Relaxed point defects in Cu2P7 (C2/m)

Each is one defect in a periodic cell, named by the atoms that it adds and removes. Nearby atoms may have rearranged, and its site needn't be the most stable one. Unless it was free, the lattice is the bulk crystal's, which may come from another functional.

Rh in place of one P atom (Cu24P83Rh, charge -2, atomic moments summing to 1.3 μB), loosely relaxed in r2SCAN:
108
Lattice="-6.3229 10.8644 -0.0012 -6.3229 -10.8644 -0.0012 -4.4103 0 13.9659" pbc="T T T"
P -5.25 -1.692 0.245
P -5.26 1.711 0.246
P -5.254 5.524 0.239
P -5.229 -5.489 0.275
P -11.561 -1.923 0.256
Cu -8.443 -3.611 0.44
Cu -2.133 -0.001 0.43
P -5.359 -8.938 0.483
P -8.464 -7.239 0.536
Cu -8.516 3.625 0.509
P -8.505 0.035 0.627
P -8.474 7.26 0.602
P -5.639 -5.892 2.389
P -11.872 -2.516 2.362
P -5.533 -1.141 2.359
P -5.542 1.136 2.358
P -5.517 6.066 2.355
Rh -6.007 -8.16 2.622
Cu -8.627 -7.246 2.79
P -8.52 -3.591 2.836
P -2.194 -0.002 2.82
Cu -8.874 0.077 2.873
P -8.708 3.56 2.894
Cu -8.714 7.236 2.867
P -9.843 -5.321 3.101
P -9.914 -1.916 3.127
P -3.56 -1.701 3.125
P -3.56 1.7 3.096
P -9.937 5.363 3.107
P -10.214 1.929 3.163
P -7.369 -7.39 4.833
Cu -13.726 -0.04 4.928
P -7.522 -0.017 4.933
Cu -7.481 3.595 4.933
Cu -7.428 -3.637 4.964
P -7.494 7.216 4.957
P -10.452 -5.41 5.241
P -4.166 1.754 5.239
P -10.518 5.389 5.248
P -10.512 -1.876 5.274
P -4.171 -1.759 5.268
P -10.502 1.845 5.315
P -5.268 3.61 5.627
P -5.253 -3.617 5.698
P -11.579 -0.018 5.729
P -8.329 -5.54 5.822
P -8.368 -9.074 5.854
Cu -11.706 -3.658 5.95
P -8.398 -1.792 5.881
Cu -5.402 -0.001 5.948
P -8.397 1.744 5.886
P -8.408 5.445 5.875
P -8.379 8.992 5.88
Cu -11.683 3.625 6.021
P -8.608 -9.022 8.04
P -8.592 -5.479 8.015
Cu -5.284 -3.63 8.013
Cu -11.595 -0.013 8.034
Cu -5.282 3.625 7.953
P -8.615 -1.782 8.063
P -8.594 1.77 8.06
P -8.618 5.462 8.052
P -8.604 9.022 8.063
P -11.748 -3.635 8.278
P -5.432 0.001 8.271
P -11.752 3.612 8.315
P -6.506 -5.393 8.712
P -6.503 -1.867 8.687
P -12.822 -1.767 8.71
P -12.835 1.744 8.71
P -6.499 1.867 8.682
P -6.509 5.37 8.679
P -9.502 -7.239 8.959
Cu -9.562 -3.638 8.977
P -9.486 -0.001 9.005
Cu -3.255 0.001 8.986
Cu -9.561 3.614 8.985
P -9.499 7.242 8.988
P -7.182 -5.331 10.843
P -7.13 -1.923 10.824
P -13.483 -1.696 10.847
P -13.501 1.701 10.842
P -7.11 1.924 10.817
P -7.124 5.311 10.821
Cu -8.364 -7.251 11.141
P -8.509 -3.604 11.103
P -14.856 0.001 11.128
Cu -8.288 0.005 11.092
P -8.487 3.613 11.093
Cu -8.309 7.229 11.09
P -11.469 -6.114 11.586
P -5.171 -2.513 11.6
P -11.521 -1.119 11.623
P -11.533 1.155 11.622
P -5.147 2.494 11.587
P -11.53 6.078 11.621
P -8.619 0.009 13.346
P -8.697 -7.283 13.437
P -8.611 7.234 13.353
Cu -8.628 -3.597 13.495
Cu -8.626 3.622 13.475
Cu -15.015 0.056 13.557
P -11.796 -5.517 13.691
P -5.5 -1.916 13.698
P -11.848 -1.668 13.733
P -11.859 1.729 13.729
P -5.48 1.91 13.688
P -11.858 5.527 13.737

Rh in place of one P atom (Cu24P83Rh), loosely relaxed in r2SCAN:
108
Lattice="-6.3229 10.8644 -0.0012 -6.3229 -10.8644 -0.0012 -4.4103 0 13.9659" pbc="T T T"
P -5.244 5.528 0.247
P -5.226 -5.511 0.26
P -11.57 -1.934 0.265
P -5.248 -1.695 0.255
P -5.251 1.706 0.253
Cu -8.445 -3.618 0.448
Cu -2.133 -0.008 0.435
P -11.634 1.937 0.459
Cu -8.468 3.627 0.492
P -8.447 -7.248 0.584
P -8.482 0.026 0.625
P -8.471 7.245 0.604
P -5.602 -5.995 2.376
P -11.884 -2.527 2.369
P -5.544 -1.131 2.365
P -5.554 1.144 2.363
P -5.531 6.057 2.361
Rh -5.965 -8.236 2.582
Cu -8.593 -7.254 2.839
P -8.529 -3.603 2.841
P -2.213 0.01 2.824
Cu -8.838 0.044 2.873
P -8.654 3.571 2.869
Cu -8.722 7.238 2.869
P -9.856 -5.328 3.111
P -9.922 -1.931 3.128
P -3.571 -1.698 3.128
P -3.575 1.706 3.11
P -10.148 1.929 3.124
P -9.918 5.339 3.127
P -7.478 -7.31 4.94
Cu -13.751 -0.009 4.92
P -7.553 0.006 4.944
Cu -7.441 -3.615 4.964
Cu -7.487 3.61 4.953
P -7.526 7.223 4.96
P -10.492 -5.395 5.245
P -4.204 1.754 5.247
P -10.534 -1.877 5.272
P -4.191 -1.752 5.27
P -10.533 1.85 5.291
P -10.536 5.379 5.264
P -5.283 3.618 5.643
P -5.268 -3.616 5.696
P -11.604 -0.013 5.713
P -8.418 -9.062 5.883
P -8.374 -5.483 5.854
P -8.425 -1.78 5.888
Cu -5.437 -0.002 5.946
P -8.422 1.772 5.892
P -8.427 5.45 5.891
P -8.4 9.012 5.884
Cu -11.741 -3.646 5.956
Cu -11.733 3.609 5.997
P -8.609 -5.481 8.039
Cu -5.294 -3.634 8.016
Cu -11.615 -0.016 8.022
Cu -5.296 3.623 7.964
P -8.627 -9.024 8.064
P -8.626 -1.781 8.067
P -8.618 1.768 8.069
P -8.628 5.457 8.069
P -8.617 9.02 8.067
P -11.756 -3.636 8.283
P -5.449 -0.004 8.27
P -11.767 3.603 8.31
P -6.516 -5.396 8.714
P -6.516 -1.874 8.691
P -12.837 -1.768 8.714
P -12.848 1.737 8.709
P -6.511 1.865 8.684
P -6.516 5.369 8.689
P -9.524 -7.243 8.973
Cu -9.569 -3.636 8.981
P -9.509 -0.004 9.005
Cu -3.272 -0.005 8.986
Cu -9.579 3.61 8.993
P -9.512 7.239 8.992
P -7.178 -5.332 10.85
P -7.141 -1.925 10.829
P -13.497 1.696 10.847
P -7.122 1.918 10.829
P -7.14 5.311 10.831
P -13.491 -1.698 10.852
Cu -8.356 -7.255 11.137
P -8.518 -3.613 11.11
P -14.866 0.006 11.132
Cu -8.301 0.001 11.094
P -8.494 3.61 11.118
Cu -8.323 7.231 11.092
P -11.491 -6.108 11.605
P -5.178 -2.507 11.601
P -11.521 -1.129 11.62
P -11.522 1.148 11.615
P -5.153 2.486 11.601
P -11.519 6.081 11.611
P -8.618 0.004 13.35
P -8.642 -7.274 13.435
P -8.607 7.234 13.357
Cu -8.626 -3.606 13.508
Cu -8.617 3.619 13.509
Cu -14.99 0.033 13.569
P -11.802 -5.524 13.707
P -5.506 -1.924 13.703
P -11.84 -1.683 13.729
P -11.841 1.721 13.72
P -5.485 1.904 13.704
P -11.837 5.529 13.725

Rh in place of one P atom (Cu24P83Rh, charge -4), loosely relaxed in r2SCAN:
108
Lattice="-6.3229 10.8644 -0.0012 -6.3229 -10.8644 -0.0012 -4.4103 0 13.9659" pbc="T T T"
P -5.245 -1.691 0.25
P -5.217 -5.483 0.269
P -11.546 -1.912 0.267
P -5.257 1.714 0.25
P -5.25 5.527 0.252
Cu -8.438 -3.607 0.448
Cu -2.109 0.006 0.438
P -11.649 1.919 0.43
P -8.44 -7.233 0.508
Cu -8.539 3.634 0.518
P -8.504 0.04 0.643
P -8.467 7.271 0.617
P -5.647 -5.873 2.368
P -11.86 -2.513 2.373
P -5.544 -1.141 2.361
P -5.526 1.137 2.365
P -5.5 6.067 2.372
Rh -6.006 -8.177 2.574
Cu -8.624 -7.237 2.743
P -2.182 -0.02 2.832
P -8.515 -3.598 2.856
Cu -8.898 0.086 2.886
P -8.757 3.546 2.905
Cu -8.727 7.238 2.877
P -9.832 -5.328 3.134
P -9.905 -1.92 3.148
P -3.575 -1.695 3.134
P -3.537 1.701 3.09
P -9.961 5.369 3.103
P -10.281 1.907 3.174
P -7.102 -7.58 4.516
P -7.517 -0.014 4.949
Cu -7.487 3.592 4.92
Cu -7.474 -3.669 5.022
Cu -13.721 -0.074 4.961
P -7.506 7.227 4.968
P -4.1 1.775 5.243
P -10.446 -5.382 5.279
P -10.508 -1.867 5.295
P -4.196 -1.759 5.275
P -10.512 1.843 5.343
P -10.534 5.393 5.25
P -5.257 3.616 5.611
P -5.283 -3.621 5.704
P -8.278 -9.044 5.803
P -11.58 -0.024 5.765
P -8.355 -5.61 5.884
Cu -11.725 -3.641 5.948
P -8.392 -1.789 5.893
Cu -5.384 0.029 5.944
P -8.409 1.746 5.879
P -8.419 5.446 5.861
P -8.402 8.992 5.885
Cu -11.687 3.636 6.033
Cu -5.28 3.638 7.949
P -8.609 -8.994 8
P -8.653 -5.405 8.046
Cu -5.293 -3.617 8.02
P -8.624 5.474 8.042
P -8.618 -1.761 8.079
Cu -11.599 0.002 8.069
P -8.605 1.781 8.055
P -8.624 9.037 8.066
P -11.761 -3.614 8.276
P -5.432 0.024 8.269
P -11.778 3.647 8.311
P -6.549 -5.36 8.711
P -12.84 -1.753 8.716
P -6.501 -1.844 8.693
P -12.849 1.768 8.707
P -6.51 1.887 8.677
P -6.514 5.383 8.67
P -9.492 -7.217 8.967
Cu -9.595 -3.589 9.015
P -9.487 0.015 9.024
Cu -3.254 0.033 8.981
Cu -9.572 3.628 8.977
P -9.506 7.25 8.989
P -7.189 -5.306 10.842
P -7.116 -1.906 10.837
P -13.514 1.713 10.836
P -7.117 1.941 10.81
P -7.124 5.321 10.815
P -13.494 -1.686 10.851
Cu -8.371 -7.229 11.114
P -8.505 -3.571 11.121
P -14.862 0.005 11.127
Cu -8.282 0.02 11.104
P -8.494 3.627 11.086
Cu -8.314 7.235 11.096
P -11.462 -6.119 11.558
P -5.158 -2.506 11.613
P -11.533 -1.108 11.631
P -11.551 1.166 11.629
P -5.154 2.51 11.565
P -11.539 6.083 11.629
P -8.698 -7.274 13.384
P -8.607 0.012 13.356
P -8.609 7.236 13.361
Cu -8.618 -3.589 13.5
Cu -14.992 0.053 13.535
Cu -8.618 3.626 13.472
P -11.78 -5.504 13.674
P -5.485 -1.909 13.709
P -11.846 -1.662 13.744
P -11.865 1.738 13.74
P -5.451 1.907 13.681
P -11.859 5.534 13.75

Rh in place of one P atom (Cu24P83Rh, charge -3, atomic moments summing to 0.6 μB), loosely relaxed in r2SCAN:
108
Lattice="-6.3229 10.8644 -0.0012 -6.3229 -10.8644 -0.0012 -4.4103 0 13.9659" pbc="T T T"
P -5.264 1.712 0.247
P -5.225 -5.503 0.283
P -11.548 -1.923 0.266
P -5.248 -1.691 0.253
P -5.249 5.523 0.251
Cu -8.438 -3.611 0.442
Cu -2.121 0.004 0.427
P -11.657 1.915 0.418
P -8.461 -7.241 0.507
Cu -8.528 3.627 0.515
P -8.505 0.038 0.635
P -8.466 7.263 0.621
P -5.647 -5.969 2.388
P -11.857 -2.519 2.374
P -5.545 -1.131 2.362
P -5.539 1.145 2.362
P -5.499 6.062 2.37
Rh -6.033 -8.249 2.616
Cu -8.609 -7.237 2.749
P -8.51 -3.6 2.849
P -2.198 -0.009 2.813
Cu -8.885 0.079 2.882
P -8.733 3.546 2.901
Cu -8.738 7.23 2.881
P -9.828 -5.327 3.132
P -9.9 -1.922 3.14
P -3.575 -1.696 3.128
P -3.549 1.71 3.084
P -9.959 5.346 3.118
P -10.245 1.91 3.191
P -7.144 -7.55 4.592
Cu -13.699 -0.076 4.909
P -7.517 -0.006 4.949
Cu -7.48 3.599 4.931
Cu -7.471 -3.66 5.012
P -7.51 7.223 4.961
P -4.11 1.774 5.236
P -10.453 -5.377 5.274
P -10.502 -1.87 5.288
P -4.19 -1.756 5.272
P -10.53 5.392 5.265
P -10.5 1.852 5.354
P -5.253 3.617 5.614
P -5.28 -3.616 5.702
P -8.282 -9.069 5.783
P -11.571 -0.022 5.75
P -8.37 -5.579 5.896
Cu -11.73 -3.636 5.944
P -8.389 -1.784 5.892
Cu -5.384 0.027 5.945
P -8.4 1.754 5.891
P -8.415 5.449 5.87
P -8.394 8.997 5.873
Cu -11.682 3.64 6.053
P -8.587 -8.968 7.975
Cu -5.293 -3.612 8.022
Cu -5.281 3.641 7.95
P -8.618 5.481 8.048
P -8.652 -5.394 8.057
P -8.613 -1.758 8.076
Cu -11.599 0.009 8.054
P -8.602 1.786 8.061
P -8.617 9.042 8.054
P -11.76 -3.606 8.273
P -5.426 0.029 8.27
P -11.771 3.658 8.329
P -6.549 -5.353 8.72
P -6.499 -1.84 8.696
P -12.837 -1.746 8.708
P -12.837 1.778 8.704
P -6.507 1.889 8.68
P -6.51 5.388 8.672
Cu -3.235 0.052 8.948
P -9.494 -7.209 8.958
Cu -9.598 -3.579 9.021
P -9.488 0.018 9.018
Cu -9.567 3.635 8.978
P -9.505 7.259 8.986
P -7.12 -1.903 10.84
P -13.494 -1.683 10.842
P -13.514 1.714 10.833
P -7.123 1.94 10.81
P -7.125 5.324 10.816
P -7.194 -5.304 10.851
Cu -8.378 -7.231 11.121
P -8.511 -3.568 11.13
P -14.866 0.011 11.114
Cu -8.29 0.021 11.099
P -8.494 3.63 11.087
Cu -8.314 7.241 11.092
P -11.467 -6.11 11.569
P -5.163 -2.506 11.615
P -11.532 -1.11 11.624
P -11.548 1.164 11.622
P -5.158 2.499 11.564
P -11.539 6.083 11.632
P -8.691 -7.278 13.404
P -8.617 0.011 13.351
P -8.609 7.23 13.358
Cu -8.623 -3.599 13.515
Cu -14.997 0.045 13.531
Cu -8.631 3.621 13.465
P -11.788 -5.517 13.68
P -5.489 -1.915 13.713
P -11.847 -1.663 13.737
P -11.865 1.734 13.731
P -5.462 1.911 13.668
P -11.856 5.53 13.751

Rh in place of one P atom (Cu24P83Rh, charge -1, atomic moments summing to 0.6 μB), loosely relaxed in r2SCAN:
108
Lattice="-6.3229 10.8644 -0.0012 -6.3229 -10.8644 -0.0012 -4.4103 0 13.9659" pbc="T T T"
P -11.54 -1.939 0.25
P -5.223 -1.708 0.249
P -5.232 1.694 0.25
P -5.222 5.512 0.246
P -5.201 -5.509 0.285
Cu -8.425 -3.632 0.439
Cu -2.099 -0.025 0.44
P -11.605 1.87 0.395
Cu -8.472 3.62 0.488
P -8.37 -7.287 0.595
P -8.464 0.014 0.614
P -8.444 7.241 0.608
Rh -5.984 -8.191 2.448
P -5.618 -5.897 2.399
P -11.874 -2.525 2.354
P -5.531 -1.142 2.358
P -5.54 1.133 2.358
P -5.516 6.06 2.354
P -8.52 -3.588 2.836
P -2.197 0.007 2.839
Cu -8.886 0.075 2.847
Cu -8.597 -7.251 2.853
P -8.7 3.586 2.867
Cu -8.714 7.248 2.871
P -9.84 -5.319 3.106
P -9.922 -1.916 3.122
P -3.563 -1.697 3.133
P -3.564 1.703 3.112
P -10.217 1.954 3.091
P -9.928 5.375 3.128
P -7.564 0.016 4.926
Cu -7.498 3.607 4.922
P -7.474 -7.293 4.963
Cu -7.444 -3.605 4.965
Cu -13.767 -0.009 4.964
P -7.52 7.236 4.966
P -10.492 -5.393 5.239
P -4.206 1.76 5.247
P -10.536 -1.865 5.266
P -4.197 -1.746 5.271
P -10.566 1.867 5.273
P -10.53 5.395 5.264
P -5.292 3.623 5.631
P -5.272 -3.609 5.701
P -11.609 -0.005 5.716
P -8.421 -9.046 5.893
P -8.38 -5.473 5.862
Cu -11.736 -3.641 5.943
P -8.426 -1.768 5.88
Cu -5.45 0.007 5.94
P -8.447 1.778 5.863
P -8.417 5.455 5.882
P -8.408 9.01 5.894
Cu -11.726 3.637 6.018
P -8.606 -5.476 8.044
Cu -5.29 -3.626 8.019
Cu -11.61 -0.011 8.024
P -8.626 1.771 8.047
Cu -5.29 3.627 7.954
P -8.625 -9.025 8.071
P -8.624 -1.778 8.061
P -8.617 5.464 8.062
P -8.616 9.023 8.073
P -11.748 -3.632 8.27
P -5.448 0.002 8.265
P -11.76 3.614 8.317
P -6.511 -5.389 8.717
P -6.514 -1.866 8.686
P -12.829 -1.769 8.704
P -12.841 1.744 8.71
P -6.518 1.87 8.66
P -6.507 5.374 8.683
P -9.517 -7.241 8.976
Cu -9.566 -3.633 8.98
P -9.503 0 9.001
Cu -3.272 -0.004 8.991
Cu -9.568 3.617 8.986
P -9.505 7.239 8.996
P -7.131 -1.924 10.826
P -13.47 -1.703 10.843
P -13.489 1.693 10.846
P -7.117 1.924 10.808
P -7.116 5.311 10.828
P -7.174 -5.329 10.851
Cu -8.351 -7.254 11.136
P -8.508 -3.608 11.111
P -14.843 -0.01 11.124
Cu -8.289 0.005 11.09
P -8.479 3.616 11.112
Cu -8.301 7.227 11.089
P -11.467 -6.124 11.595
P -5.166 -2.512 11.594
P -11.503 -1.131 11.615
P -11.514 1.144 11.612
P -5.144 2.486 11.559
P -11.514 6.077 11.612
P -8.647 -7.294 13.423
P -8.589 -0.006 13.352
P -8.589 7.219 13.352
Cu -8.599 -3.618 13.505
Cu -14.955 0.006 13.525
Cu -8.577 3.601 13.516
P -11.763 -5.539 13.71
P -5.477 -1.937 13.698
P -11.816 -1.694 13.724
P -11.827 1.715 13.719
P -5.434 1.865 13.67
P -11.821 5.517 13.726
